Relaxed structures from a DFT study of the reaction GeH4(g) + H* → GeH3* + H2(g) (exchange with a surface group; the two bonds swap partners) at a surface Si atom on H-covered Si(001)-2×1, strained by −3.0% in its plane

They can include metastable forms and reference structures, such as a clean host or a free molecule. Learned potentials proposed many of the starting structures, and made any amorphous part.

A slab (GeH52Si112), relaxed in r2SCAN+rVV10 with the first 64 atoms held:
165
Lattice="14.9135 0 0 0 14.9135 0 0 0 27.5" pbc="T T F"
H 1.864 0.753 6
H 5.593 0.753 6
H 9.321 0.753 6
H 13.049 0.753 6
H 1.864 2.975 6
H 5.593 2.975 6
H 9.321 2.975 6
H 13.049 2.975 6
H 1.864 4.482 6
H 5.593 4.482 6
H 9.321 4.482 6
H 13.049 4.482 6
H 1.864 6.704 6
H 5.593 6.704 6
H 9.321 6.704 6
H 13.049 6.704 6
H 1.864 8.21 6
H 5.593 8.21 6
H 9.321 8.21 6
H 13.049 8.21 6
H 1.864 10.432 6
H 5.593 10.432 6
H 9.321 10.432 6
H 13.049 10.432 6
H 1.864 11.938 6
H 5.593 11.938 6
H 9.321 11.938 6
H 13.049 11.938 6
H 1.864 14.16 6
H 5.593 14.16 6
H 9.321 14.16 6
H 13.049 14.16 6
Si 1.864 1.864 6.993
Si 5.593 1.864 6.993
Si 9.321 1.864 6.993
Si 13.049 1.864 6.993
Si 1.864 5.593 6.993
Si 5.593 5.593 6.993
Si 9.321 5.593 6.993
Si 13.049 5.593 6.993
Si 1.864 9.321 6.993
Si 5.593 9.321 6.993
Si 9.321 9.321 6.993
Si 13.049 9.321 6.993
Si 1.864 13.049 6.993
Si 5.593 13.049 6.993
Si 9.321 13.049 6.993
Si 13.049 13.049 6.993
Si 0 1.864 8.38
Si 3.728 1.864 8.38
Si 7.457 1.864 8.38
Si 11.185 1.864 8.38
Si 0 5.593 8.38
Si 3.728 5.593 8.38
Si 7.457 5.593 8.38
Si 11.185 5.593 8.38
Si 0 9.321 8.38
Si 3.728 9.321 8.38
Si 7.457 9.321 8.38
Si 11.185 9.321 8.38
Si 0 13.049 8.38
Si 3.728 13.049 8.38
Si 7.457 13.049 8.38
Si 11.185 13.049 8.38
Si 3.76 0 9.767
Si 7.424 0 9.767
Si 11.217 0.001 9.766
Si 14.882 0.001 9.766
Si 3.76 3.728 9.767
Si 7.425 3.728 9.767
Si 11.217 3.728 9.766
Si 14.882 3.728 9.767
Si 3.761 7.457 9.769
Si 7.424 7.458 9.769
Si 11.215 7.457 9.768
Si 14.883 7.457 9.768
Si 3.761 11.184 9.769
Si 7.424 11.185 9.769
Si 11.215 11.184 9.768
Si 14.883 11.185 9.768
Si 1.864 0.001 11.081
Si 9.322 0.001 11.08
Si 1.864 3.728 11.081
Si 9.322 3.727 11.08
Si 1.865 7.458 11.084
Si 9.319 7.46 11.084
Si 1.865 11.183 11.084
Si 9.319 11.182 11.085
Si 5.592 -0.001 11.23
Si 13.05 0.002 11.226
Si 5.592 3.729 11.229
Si 13.05 3.727 11.227
Si 5.593 7.46 11.234
Si 13.049 7.456 11.226
Si 5.592 11.182 11.233
Si 13.049 11.185 11.226
Si 1.864 1.864 12.436
Si 9.321 1.864 12.435
Si 1.864 5.592 12.434
Si 9.324 5.591 12.432
Si 1.868 9.321 12.442
Si 9.314 9.321 12.445
Si 1.864 13.05 12.434
Si 9.323 13.051 12.431
Si 13.05 5.591 12.648
Si 13.048 9.32 12.647
Si 13.05 13.052 12.646
Si 5.592 1.864 12.653
Si 13.049 1.864 12.651
Si 5.592 5.593 12.653
Si 5.592 9.321 12.666
Si 5.592 13.048 12.653
Si 0.089 1.864 13.939
Si 3.639 1.864 13.94
Si 7.547 1.864 13.94
Si 11.096 1.864 13.938
Si 0.088 5.591 13.936
Si 3.637 5.592 13.939
Si 7.55 5.59 13.933
Si 11.098 5.59 13.935
Si 0.085 9.319 13.936
Si 11.099 9.32 13.937
Si 0.086 13.052 13.935
Si 3.636 13.05 13.939
Si 7.55 13.052 13.934
Si 11.099 13.053 13.934
Si 3.638 9.321 13.956
Si 7.544 9.32 13.961
Si 0.665 0 15.203
Si 3.06 0 15.204
Si 8.125 -0.001 15.203
Si 10.52 0 15.203
Si 0.665 3.728 15.203
Si 3.061 3.728 15.204
Si 8.125 3.729 15.202
Si 10.52 3.729 15.202
Si 8.134 7.445 15.206
Si 0.658 7.455 15.201
Si 3.052 7.451 15.208
Si 10.527 7.454 15.201
Si 0.653 11.187 15.198
Si 3.046 11.191 15.206
Si 8.138 11.196 15.203
Si 10.531 11.188 15.199
H 3.639 -0.001 16.58
H 11.1 -0.001 16.578
H 0.085 3.728 16.578
H 3.639 3.729 16.579
H 7.545 3.733 16.577
H 11.1 3.73 16.577
H 3.616 7.432 16.589
H 7.569 7.407 16.585
H 0.078 7.453 16.576
H 11.107 7.453 16.577
H 0.074 11.188 16.574
H 3.601 11.214 16.589
H 7.583 11.238 16.586
H 11.109 11.191 16.575
H 0.084 14.912 16.578
H 7.545 14.908 16.578
H 5.595 9.324 16.814
Ge 5.794 9.562 18.304
H 5.482 11.015 18.628
H 7.238 9.258 18.674
H 4.861 8.651 19.088

A slab (GeH52Si112), relaxed in r2SCAN+rVV10 with the first 64 atoms held:
165
Lattice="14.9135 0 0 0 14.9135 0 0 0 27.5" pbc="T T F"
H 1.864 0.753 6
H 5.593 0.753 6
H 9.321 0.753 6
H 13.049 0.753 6
H 1.864 2.975 6
H 5.593 2.975 6
H 9.321 2.975 6
H 13.049 2.975 6
H 1.864 4.482 6
H 5.593 4.482 6
H 9.321 4.482 6
H 13.049 4.482 6
H 1.864 6.704 6
H 5.593 6.704 6
H 9.321 6.704 6
H 13.049 6.704 6
H 1.864 8.21 6
H 5.593 8.21 6
H 9.321 8.21 6
H 13.049 8.21 6
H 1.864 10.432 6
H 5.593 10.432 6
H 9.321 10.432 6
H 13.049 10.432 6
H 1.864 11.938 6
H 5.593 11.938 6
H 9.321 11.938 6
H 13.049 11.938 6
H 1.864 14.16 6
H 5.593 14.16 6
H 9.321 14.16 6
H 13.049 14.16 6
Si 1.864 1.864 6.993
Si 5.593 1.864 6.993
Si 9.321 1.864 6.993
Si 13.049 1.864 6.993
Si 1.864 5.593 6.993
Si 5.593 5.593 6.993
Si 9.321 5.593 6.993
Si 13.049 5.593 6.993
Si 1.864 9.321 6.993
Si 5.593 9.321 6.993
Si 9.321 9.321 6.993
Si 13.049 9.321 6.993
Si 1.864 13.049 6.993
Si 5.593 13.049 6.993
Si 9.321 13.049 6.993
Si 13.049 13.049 6.993
Si 0 1.864 8.38
Si 3.728 1.864 8.38
Si 7.457 1.864 8.38
Si 11.185 1.864 8.38
Si 0 5.593 8.38
Si 3.728 5.593 8.38
Si 7.457 5.593 8.38
Si 11.185 5.593 8.38
Si 0 9.321 8.38
Si 3.728 9.321 8.38
Si 7.457 9.321 8.38
Si 11.185 9.321 8.38
Si 0 13.049 8.38
Si 3.728 13.049 8.38
Si 7.457 13.049 8.38
Si 11.185 13.049 8.38
Si 3.76 0 9.767
Si 7.424 0 9.767
Si 11.217 0 9.767
Si 14.882 0 9.767
Si 3.76 3.728 9.767
Si 7.424 3.728 9.767
Si 11.217 3.728 9.767
Si 14.882 3.728 9.767
Si 3.761 7.457 9.768
Si 7.426 7.458 9.768
Si 11.216 7.457 9.768
Si 14.882 7.457 9.768
Si 3.761 11.185 9.768
Si 7.426 11.185 9.768
Si 11.216 11.184 9.768
Si 14.881 11.185 9.768
Si 1.864 0 11.082
Si 9.321 0.002 11.079
Si 1.864 3.729 11.082
Si 9.321 3.727 11.079
Si 1.864 7.457 11.082
Si 9.321 7.46 11.084
Si 1.864 11.185 11.082
Si 9.321 11.182 11.084
Si 5.592 0 11.228
Si 13.05 0.001 11.228
Si 5.592 3.728 11.228
Si 13.05 3.728 11.228
Si 5.593 7.458 11.23
Si 13.049 7.458 11.23
Si 5.593 11.184 11.23
Si 13.049 11.184 11.23
Si 1.864 1.864 12.435
Si 9.321 1.864 12.435
Si 1.864 5.593 12.436
Si 9.32 5.591 12.429
Si 1.864 9.321 12.435
Si 9.321 9.321 12.445
Si 1.864 13.049 12.436
Si 9.32 13.051 12.43
Si 5.592 1.864 12.652
Si 13.049 1.864 12.652
Si 5.591 5.592 12.651
Si 13.051 5.592 12.65
Si 5.595 9.321 12.657
Si 13.047 9.321 12.656
Si 5.592 13.05 12.651
Si 13.05 13.05 12.65
Si 0.089 1.864 13.939
Si 3.639 1.864 13.939
Si 7.546 1.864 13.939
Si 11.096 1.864 13.939
Si 0.089 5.593 13.939
Si 3.639 5.593 13.939
Si 7.547 5.591 13.933
Si 11.095 5.59 13.931
Si 0.09 9.321 13.939
Si 3.639 9.321 13.94
Si 0.089 13.049 13.939
Si 3.639 13.049 13.939
Si 7.547 13.051 13.933
Si 11.095 13.051 13.932
Si 7.546 9.321 13.951
Si 11.096 9.322 13.952
Si 0.666 0 15.203
Si 3.062 0 15.204
Si 8.123 -0.001 15.201
Si 10.518 -0.001 15.201
Si 0.666 3.728 15.203
Si 3.062 3.728 15.204
Si 8.123 3.729 15.201
Si 10.518 3.73 15.201
Si 8.122 7.448 15.207
Si 10.518 7.447 15.203
Si 0.666 7.457 15.204
Si 3.062 7.457 15.204
Si 0.667 11.185 15.204
Si 3.062 11.185 15.204
Si 8.122 11.193 15.207
Si 10.519 11.195 15.207
H 0.088 0 16.579
H 3.641 0.001 16.579
H 0.088 3.728 16.579
H 3.641 3.729 16.579
H 7.544 3.732 16.577
H 11.098 3.734 16.577
H 7.535 7.428 16.578
H 11.11 7.422 16.573
H 0.087 7.456 16.579
H 3.641 7.457 16.579
H 0.088 11.185 16.579
H 3.642 11.186 16.579
H 7.534 11.213 16.578
H 11.109 11.219 16.577
H 7.544 14.91 16.577
H 11.098 14.91 16.576
H 9.249 9.395 17.625
Ge 9.822 9.019 18.983
H 11.328 9.216 18.964
H 9.496 7.562 19.272
H 9.202 9.909 20.05

A slab (GeH50Si112), relaxed in r2SCAN+rVV10 with the first 64 atoms held:
163
Lattice="14.9135 0 0 0 14.9135 0 0 0 27.5" pbc="T T F"
H 1.864 0.753 6
H 5.593 0.753 6
H 9.321 0.753 6
H 13.049 0.753 6
H 1.864 2.975 6
H 5.593 2.975 6
H 9.321 2.975 6
H 13.049 2.975 6
H 1.864 4.482 6
H 5.593 4.482 6
H 9.321 4.482 6
H 13.049 4.482 6
H 1.864 6.704 6
H 5.593 6.704 6
H 9.321 6.704 6
H 13.049 6.704 6
H 1.864 8.21 6
H 5.593 8.21 6
H 9.321 8.21 6
H 13.049 8.21 6
H 1.864 10.432 6
H 5.593 10.432 6
H 9.321 10.432 6
H 13.049 10.432 6
H 1.864 11.938 6
H 5.593 11.938 6
H 9.321 11.938 6
H 13.049 11.938 6
H 1.864 14.16 6
H 5.593 14.16 6
H 9.321 14.16 6
H 13.049 14.16 6
Si 1.864 1.864 6.993
Si 5.593 1.864 6.993
Si 9.321 1.864 6.993
Si 13.049 1.864 6.993
Si 1.864 5.593 6.993
Si 5.593 5.593 6.993
Si 9.321 5.593 6.993
Si 13.049 5.593 6.993
Si 1.864 9.321 6.993
Si 5.593 9.321 6.993
Si 9.321 9.321 6.993
Si 13.049 9.321 6.993
Si 1.864 13.049 6.993
Si 5.593 13.049 6.993
Si 9.321 13.049 6.993
Si 13.049 13.049 6.993
Si 0 1.864 8.38
Si 3.728 1.864 8.38
Si 7.457 1.864 8.38
Si 11.185 1.864 8.38
Si 0 5.593 8.38
Si 3.728 5.593 8.38
Si 7.457 5.593 8.38
Si 11.185 5.593 8.38
Si 0 9.321 8.38
Si 3.728 9.321 8.38
Si 7.457 9.321 8.38
Si 11.185 9.321 8.38
Si 0 13.049 8.38
Si 3.728 13.049 8.38
Si 7.457 13.049 8.38
Si 11.185 13.049 8.38
Si 3.761 0 9.768
Si 7.424 0 9.768
Si 11.216 0 9.768
Si 14.882 0 9.768
Si 3.761 3.729 9.767
Si 7.425 3.728 9.768
Si 11.215 3.729 9.768
Si 14.881 3.729 9.768
Si 3.76 7.456 9.768
Si 7.424 7.456 9.768
Si 11.218 7.456 9.767
Si 14.883 7.457 9.768
Si 3.762 11.185 9.768
Si 7.425 11.185 9.768
Si 11.219 11.186 9.765
Si 14.883 11.185 9.768
Si 1.865 -0.001 11.082
Si 9.321 0.001 11.082
Si 1.864 3.728 11.082
Si 9.319 3.729 11.083
Si 1.865 7.457 11.082
Si 9.321 7.456 11.079
Si 1.865 11.184 11.083
Si 9.324 11.191 11.077
Si 5.592 0 11.23
Si 13.049 0 11.228
Si 5.593 3.728 11.229
Si 13.048 3.728 11.229
Si 5.591 7.455 11.23
Si 13.05 7.456 11.229
Si 5.593 11.185 11.23
Si 13.05 11.186 11.228
Si 1.864 1.864 12.434
Si 9.32 1.865 12.436
Si 1.861 5.592 12.435
Si 9.317 5.595 12.436
Si 1.867 9.32 12.438
Si 9.327 9.324 12.423
Si 1.865 13.048 12.436
Si 9.322 13.051 12.436
Si 5.591 1.864 12.653
Si 13.049 1.864 12.652
Si 5.592 5.591 12.655
Si 13.045 5.592 12.653
Si 5.591 9.319 12.653
Si 13.049 9.322 12.651
Si 5.592 13.049 12.653
Si 13.05 13.049 12.652
Si 0.088 1.862 13.937
Si 3.637 1.863 13.939
Si 7.545 1.865 13.939
Si 11.094 1.864 13.939
Si 0.085 5.59 13.937
Si 3.635 5.592 13.939
Si 7.543 5.598 13.943
Si 11.092 5.593 13.94
Si 0.088 9.322 13.936
Si 3.641 9.317 13.946
Si 7.555 9.321 13.922
Si 11.093 9.321 13.936
Si 0.091 13.048 13.939
Si 3.639 13.046 13.94
Si 7.546 13.049 13.94
Si 11.096 13.049 13.938
Si 0.666 -0.001 15.204
Si 3.061 -0.001 15.203
Si 8.123 0 15.204
Si 10.519 0 15.204
Si 0.663 3.727 15.203
Si 3.059 3.728 15.205
Si 8.121 3.73 15.204
Si 10.517 3.728 15.203
Si 0.658 7.456 15.2
Si 3.052 7.453 15.206
Si 8.112 7.467 15.211
Si 10.508 7.458 15.201
Si 0.668 11.184 15.204
Si 3.063 11.183 15.207
Si 8.123 11.181 15.197
Si 10.518 11.183 15.202
H 0.087 0 16.579
H 3.64 0 16.579
H 11.098 0.004 16.578
H 0.084 3.728 16.578
H 3.64 3.731 16.579
H 7.547 3.721 16.581
H 11.094 3.728 16.58
H 3.616 7.442 16.586
H 0.079 7.455 16.575
H 11.083 7.463 16.579
H 0.088 11.184 16.579
H 3.642 11.188 16.583
H 7.54 11.174 16.572
H 11.094 11.178 16.578
H 7.544 14.912 16.58
H 5.926 8.561 17.308
Ge 7.121 7.61 17.368
H 6.631 6.249 17.854
H 8.114 8.161 18.387
